Relaxed surfaces of Sr3GaN3 (P21/c)

Miller indices refer to the conventional cell with roughly a = 7.3 Å, b = 6.5 Å, c = 10.3 Å, beta = 94.0°. A slab's termination, or an adsorbate's site, needn't be the most stable one. Unless it was free, the lattice is the bulk crystal's, which may come from another functional.

A (100) slab (8 Ga, 24 N and 24 Sr atoms), relaxed in r2SCAN+rVV10 with the first 24 atoms held:
56
Lattice="6.4017 0 0 0 10.1984 0 0 0 28.174" pbc="T T F"
N 2.938 1.233 11.14
N 0.263 6.332 11.14
Ga 5.82 4.57 11.597
Ga 3.782 9.67 11.597
N 4.003 4.935 12.293
N 5.599 10.034 12.293
N 0.454 3.506 12.896
N 2.747 8.605 12.896
Sr 4.545 2.235 12.993
Sr 5.057 7.334 12.993
Sr 1.34 0.89 13.125
Sr 1.861 5.989 13.125
Sr 4.541 4.714 15.049
Sr 5.062 9.813 15.049
Sr 1.345 3.369 15.181
Sr 1.856 8.468 15.181
N 3.655 2.098 15.278
N 5.948 7.198 15.278
N 0.803 0.669 15.881
N 2.398 5.768 15.881
Ga 2.62 1.034 16.577
Ga 0.581 6.133 16.577
N 6.139 4.371 17.034
N 3.464 9.47 17.034
Sr 1.316 2.644 7.602
Sr 1.885 7.743 7.602
Sr 4.415 4.283 7.764
Sr 5.188 9.382 7.764
N 3.567 1.957 8.18
N 6.035 7.056 8.18
N 0.782 0.321 8.584
N 2.419 5.421 8.584
Ga 2.617 0.593 9.242
Ga 0.584 5.692 9.242
N 6.148 3.929 9.583
N 3.454 9.028 9.583
Sr 5.439 1.596 9.992
Sr 4.164 6.695 9.992
Sr 2.269 3.621 10.778
Sr 0.932 8.72 10.778
Sr 5.47 1.983 17.396
Sr 4.133 7.082 17.396
Sr 2.238 4.008 18.182
Sr 0.963 9.107 18.182
N 2.947 1.675 18.591
N 0.253 6.774 18.591
Ga 5.818 5.011 18.932
Ga 3.785 10.11 18.932
N 5.62 0.183 19.59
N 3.983 5.283 19.59
N 0.366 3.647 19.994
N 2.835 8.746 19.994
Sr 1.214 1.321 20.41
Sr 1.987 6.42 20.41
Sr 4.517 2.96 20.572
Sr 5.086 8.059 20.572

A (100) slab (8 Ga, 24 N and 24 Sr atoms), relaxed in r2SCAN+rVV10:
56
Lattice="6.4017 0 0 0 10.1984 0 0 0 29.1559" pbc="T T F"
Sr 2.265 3.041 7.718
Sr 0.935 8.14 7.718
N 2.933 0.748 8.162
N 0.268 5.848 8.162
Ga 5.815 4.289 8.705
Ga 3.787 9.388 8.705
N 3.99 4.236 9.233
N 5.612 9.335 9.233
N 0.544 2.991 9.596
N 2.657 8.091 9.596
Sr 4.654 1.772 9.744
Sr 4.948 6.871 9.744
Sr 1.27 0.411 9.943
Sr 1.931 5.51 9.943
Sr 4.526 4.223 11.922
Sr 5.076 9.322 11.922
Sr 1.386 2.888 11.955
Sr 1.815 7.987 11.955
N 3.678 1.619 12.111
N 5.924 6.718 12.111
N 0.808 0.195 12.701
N 2.393 5.294 12.701
Ga 2.629 0.543 13.393
Ga 0.572 5.643 13.393
N 6.175 3.863 13.84
N 3.427 8.962 13.84
Sr 5.458 1.504 14.114
Sr 4.145 6.603 14.114
Sr 2.257 3.595 15.042
Sr 0.944 8.694 15.042
N 2.975 1.236 15.316
N 0.226 6.335 15.316
Ga 5.829 4.556 15.762
Ga 3.773 9.655 15.762
N 4.009 4.904 16.455
N 5.593 10.003 16.455
N 0.477 3.481 17.045
N 2.723 8.58 17.045
Sr 1.326 0.877 17.233
Sr 4.587 2.212 17.201
Sr 1.875 5.976 17.233
Sr 5.016 7.311 17.201
Sr 4.471 4.688 19.213
Sr 5.131 9.788 19.213
Sr 1.453 3.327 19.412
Sr 1.747 8.426 19.412
N 3.744 2.108 19.56
N 5.858 7.207 19.56
N 0.789 0.863 19.923
N 2.411 5.962 19.923
Ga 2.614 0.811 20.451
Ga 0.587 5.91 20.451
N 6.134 4.351 20.994
N 3.469 9.45 20.994
Sr 5.466 2.058 21.438
Sr 4.136 7.157 21.438

A (10-1) slab (8 Ga, 24 N and 24 Sr atoms), relaxed in r2SCAN+rVV10 with the first 20 atoms held:
56
Lattice="6.4017 0 0 0 12.1645 0 0 0 27.0703" pbc="T T F"
N 2.747 9.394 11.471
N 2.938 0.543 11.779
N 5.599 10.898 11.854
N 2.398 5.33 12.136
N 6.139 3.52 12.21
N 5.948 6.834 12.519
Ga 0.581 5.201 12.911
Sr 2.247 2.598 13.015
Sr 1.856 7.905 13.209
Sr 1.34 11.235 13.154
Sr 4.545 0.222 13.861
Sr 5.062 9.056 13.916
Sr 4.155 5.529 14.055
Ga 5.82 2.926 14.16
N 0.454 1.293 14.551
N 4.003 2.797 14.934
N 0.263 4.606 14.86
N 0.803 9.394 15.217
N 3.464 7.584 15.291
N 3.655 10.897 15.599
Sr 4.119 4.679 7.703
Sr 5.172 1.13 7.974
Sr 3.939 9.437 8.045
Ga 5.693 7.03 8.338
N 0.009 5.344 8.59
N 3.806 6.947 8.708
N 6.334 8.74 8.729
N 3.725 11.656 9.144
N 0.782 1.182 9.315
N 3.721 2.767 9.3
Ga 2.671 1.095 9.757
Sr 1.235 3.67 9.837
Sr 0.898 10.763 9.823
Sr 1.749 7.095 9.988
Sr 4.56 4.949 10.873
Sr 5.001 8.382 10.934
Sr 5.463 1.414 11.136
Ga 3.787 11.042 11.097
Sr 0.938 6.713 15.935
Ga 2.615 9.249 15.973
Sr 1.401 11.91 16.137
Sr 1.842 3.178 16.197
Sr 4.653 1.032 17.082
Sr 5.167 4.457 17.234
Sr 5.503 9.528 17.248
Ga 3.731 7.032 17.314
N 2.681 5.36 17.77
N 5.62 6.945 17.755
N 2.677 8.636 17.926
N 0.067 11.551 18.341
N 2.596 1.18 18.362
N 6.393 2.783 18.48
Ga 0.709 1.097 18.733
Sr 2.463 10.854 19.025
Sr 1.23 6.997 19.096
Sr 2.283 3.448 19.367

A (001) slab (8 Ga, 24 N and 24 Sr atoms), relaxed in r2SCAN+rVV10:
56
Lattice="6.4017 0 0 0 7.3663 0 0 0 34.7681" pbc="T T F"
Sr 4.413 2.643 7.602
Sr 5.415 6.725 8.247
N 3.652 4.775 8.326
N 2.915 0.796 8.484
Sr 1.507 3.064 9.029
Ga 2.541 6.213 9.053
N 0.75 5.576 9.616
N 5.617 1.917 9.767
Ga 3.809 1.181 10.252
Sr 4.982 4.497 10.516
N 3.504 6.665 10.905
Sr 0.963 0.489 11.106
N 2.801 2.514 11.37
Sr 1.843 4.756 11.829
Sr 5.013 2.336 12.806
N 5.962 4.557 13.191
Sr 4.192 6.623 13.319
N 0.267 0.439 13.604
Sr 1.814 2.46 14.113
Ga 0.588 5.867 14.256
N 2.414 5.173 14.578
N 4.008 1.525 15.088
Ga 5.831 0.805 15.421
Sr 4.57 4.238 15.545
N 6.149 6.239 16.037
Sr 2.264 0.044 16.323
N 0.464 2.059 16.538
Sr 1.375 4.309 16.899
Sr 4.576 2.009 17.869
N 3.665 4.259 18.23
Sr 5.464 6.274 18.446
N 2.948 0.079 18.731
Sr 1.369 2.08 19.223
Ga 2.63 5.513 19.347
N 0.807 4.793 19.68
N 5.615 1.145 20.19
Ga 3.789 0.451 20.512
Sr 5.015 3.858 20.655
N 3.468 5.879 21.164
Sr 0.991 7.061 21.449
N 2.761 1.761 21.577
Sr 1.812 3.982 21.962
Sr 5.044 1.562 22.939
N 6.002 3.804 23.398
Sr 4.164 5.829 23.662
N 0.304 7.019 23.863
Sr 1.781 1.821 24.252
Ga 0.608 5.137 24.516
N 2.416 4.401 25.001
N 3.951 0.742 25.152
Ga 5.742 0.105 25.715
Sr 4.708 3.254 25.739
N 6.116 5.522 26.284
N 0.451 1.543 26.442
Sr 2.214 6.959 26.521
Sr 1.212 3.675 27.166

A (10-2) slab (12 Ga, 36 N and 36 Sr atoms), relaxed in r2SCAN+rVV10:
84
Lattice="6.4017 0 0 0 17.3339 0 0 0 28.4331" pbc="T T F"
Sr 5.371 7.09 7.966
Sr 4.232 15.757 7.966
N 3.926 5.314 8.626
N 5.677 13.981 8.626
Sr 5.04 1.887 8.814
Sr 1.477 4.338 8.777
Sr 4.563 10.554 8.814
Sr 1.723 13.005 8.777
N 1.039 6.816 9.3
N 2.161 15.483 9.3
Ga 2.937 6.681 9.726
Ga 0.264 15.348 9.726
N 3.977 8.347 9.762
N 5.626 17.014 9.762
N 2.978 2.508 9.994
N 0.223 11.175 9.994
Ga 4.08 4.132 10.183
Ga 5.522 12.799 10.183
Sr 1.816 0.428 10.529
Sr 1.385 9.095 10.529
N 5.885 3.529 10.622
N 3.717 12.196 10.622
Sr 5.743 6.397 11.12
Sr 3.86 15.064 11.12
N 3.228 5.427 11.411
N 6.374 14.094 11.411
Sr 5.039 1.175 11.979
Sr 1.511 3.429 12.031
Sr 4.564 9.842 11.979
Sr 1.69 12.096 12.031
N 6.186 8.091 12.78
N 3.417 16.758 12.78
Sr 4.638 4.309 13.249
Sr 2.292 6.922 13.193
Sr 4.965 12.976 13.249
Sr 0.909 15.589 13.193
N 0.799 1.132 13.326
N 2.402 9.799 13.326
Ga 2.608 0.715 14.004
Ga 0.593 9.382 14.004
N 0.462 5.192 14.083
N 2.739 13.859 14.083
N 3.663 2.36 14.35
Ga 5.809 6.837 14.429
N 5.94 11.027 14.35
Ga 3.794 15.504 14.429
N 4 6.42 15.107
N 5.602 15.087 15.107
Sr 5.493 0.63 15.24
Sr 1.437 3.242 15.184
Sr 4.11 9.297 15.24
Sr 1.764 11.909 15.184
N 0.216 8.128 15.653
N 2.985 16.795 15.653
Sr 4.712 4.123 16.402
Sr 4.891 12.79 16.402
Sr 1.838 6.377 16.454
Sr 1.363 15.044 16.454
N 0.028 2.125 17.022
N 3.173 10.792 17.022
Sr 2.542 1.155 17.313
Sr 0.659 9.822 17.313
N 2.684 4.023 17.811
N 0.517 12.69 17.811
Sr 5.017 7.123 17.904
Sr 4.586 15.79 17.904
Ga 0.879 3.42 18.251
Ga 2.322 12.087 18.251
N 6.179 5.044 18.439
N 3.424 13.711 18.439
Ga 6.138 0.871 18.707
N 2.425 7.872 18.671
Ga 3.464 9.538 18.707
N 0.776 16.539 18.671
N 4.24 0.736 19.133
N 5.362 9.403 19.133
Sr 1.839 5.665 19.619
Sr 1.362 14.332 19.619
Sr 4.678 3.214 19.657
Sr 4.924 11.881 19.657
N 0.725 2.238 19.807
N 2.476 10.905 19.807
Sr 2.17 0.462 20.467
Sr 1.031 9.129 20.467
